Relaxed surfaces of WZnN2 (R3m)

Miller indices refer to the conventional cell with roughly a = 2.9 Å, c = 17.2 Å. A slab's termination, or an adsorbate's site, needn't be the most stable one. Unless it was free, the lattice is the bulk crystal's, which may come from another functional.

A (0001) slab (12 N, 6 W and 6 Zn atoms), relaxed in r2SCAN with the first 12 atoms held:
24
Lattice="2.9187 0 0 0 5.0553 0 0 0 31.9107" pbc="T T F"
N 0 0 11.798
N 1.459 2.528 11.798
Zn 0 1.685 13.094
Zn 1.459 4.213 13.094
N 0 1.685 14.969
N 1.459 4.213 14.969
W 1.459 0.843 16.184
W 0 3.37 16.184
N 0 1.685 17.522
N 1.459 4.213 17.522
Zn 1.459 0.843 18.817
Zn 0 3.37 18.817
Zn 0 3.482 7.919
N 1.459 2.581 9.213
N 0 5.026 9.263
W 0 1.671 10.416
W 1.459 4.221 10.483
N 1.459 0.858 20.672
N 0 3.351 20.687
W 0 5.051 21.846
W 1.459 2.532 21.971
N 1.459 0.794 23.146
N 0 3.409 23.124
Zn 0 4.954 24.43

A (0001) slab (6 N, 3 W and 3 Zn atoms), relaxed in r2SCAN with the first 6 atoms held:
12
Lattice="2.9187 0 0 -1.4593 2.5277 0 0 0 30.6153" pbc="T T F"
N 0 0 11.798
Zn 0 1.685 13.094
N 0 1.685 14.969
W 1.459 0.843 16.184
N 0 1.685 17.522
Zn 1.459 0.843 18.817
Zn 0 0 7.293
N 0 0 9.273
W 0 1.685 10.456
N 1.459 0.843 20.684
W 0 0 21.965
N 1.459 0.843 23.027

A (10-17) slab (14 N, 7 W and 7 Zn atoms), relaxed in r2SCAN with the first 12 atoms held:
28
Lattice="2.9187 0 0 -1.4593 8.2185 0 0 0 26.9329" pbc="T T F"
W 0 3.633 10.891
N 0 5.774 11.104
N 1.459 2.182 11.176
Zn 1.459 0.876 12.522
W 1.459 5.447 12.651
N 0 3.996 12.936
N 1.459 7.588 12.864
Zn 0 2.69 14.282
W 0 7.261 14.411
N 1.459 1.183 14.625
N 1.459 5.81 14.696
Zn 1.459 4.504 16.042
N 0 1.804 7.64
N 0 6.753 7.617
W 1.459 8.096 7.723
Zn 0 5.003 8.436
W 1.459 1.798 9.115
N 1.459 3.893 9.333
N 0 0.332 9.581
Zn 1.459 7.088 10.701
W 0 0.788 16.158
N 0 2.93 16.332
N 0 7.622 16.44
W 1.459 2.655 17.803
N 1.459 4.497 18.236
N 0 1.354 18.328
Zn 0 5.765 18.613
Zn 1.459 7.73 18.911

A (1 0 -1 10) slab (16 N, 8 W and 8 Zn atoms), relaxed in r2SCAN with the first 12 atoms held:
32
Lattice="2.9187 0 0 0 10.1857 0 0 0 25.5047" pbc="T T F"
N 1.459 4.628 10.902
Zn 0 1.484 11.033
N 1.459 0.059 11.631
W 1.459 8.099 11.791
N 0 6.719 12.322
Zn 1.459 3.574 12.453
N 0 2.15 13.051
W 0 0.004 13.211
N 1.459 8.81 13.743
Zn 0 5.665 13.874
N 1.459 4.24 14.472
W 1.459 2.095 14.631
N 0 3.687 7.431
W 0 1.796 7.828
Zn 0 7.082 7.817
N 1.459 0.516 7.938
N 1.459 5.986 8.811
W 1.459 3.94 8.901
Zn 1.459 9.067 9.058
N 0 2.575 9.578
N 0 8.12 10.233
W 0 6.013 10.366
N 0 0.739 15.141
Zn 1.459 8.118 15.464
N 0 6.347 15.801
W 0 4.175 16.04
N 1.459 2.857 16.596
W 1.459 6.225 17.35
N 1.459 8.137 17.486
Zn 1.459 1.224 17.567
Zn 0 9.447 17.763
N 0 5.197 18.038

A (10-14) slab (14 N, 7 W and 7 Zn atoms), relaxed in r2SCAN with the first 12 atoms held:
28
Lattice="2.9187 0 0 0 6.6421 0 0 0 28.7602" pbc="T T F"
N 0 6.456 11.726
W 1.459 1.289 11.836
N 1.459 3.296 12.609
Zn 0 4.84 12.678
N 1.459 1.097 13.904
W 0 2.571 14.014
N 0 4.579 14.787
Zn 1.459 6.123 14.856
N 0 2.379 16.082
W 1.459 3.854 16.192
Zn 0 0.763 17.034
N 1.459 5.861 16.965
N 0 3.837 7.361
Zn 0 1.936 7.664
W 1.459 5.15 7.716
N 1.459 0.551 8.144
W 0 0.024 9.656
N 1.459 5.155 9.653
N 0 1.981 10.422
Zn 1.459 3.415 10.354
N 1.459 3.682 18.255
W 0 5.132 18.386
N 0 0.484 19.081
Zn 1.459 2.12 19.24
W 1.459 6.53 20.455
N 0 5.052 20.637
N 1.459 1.756 21.238
Zn 0 3.125 21.283
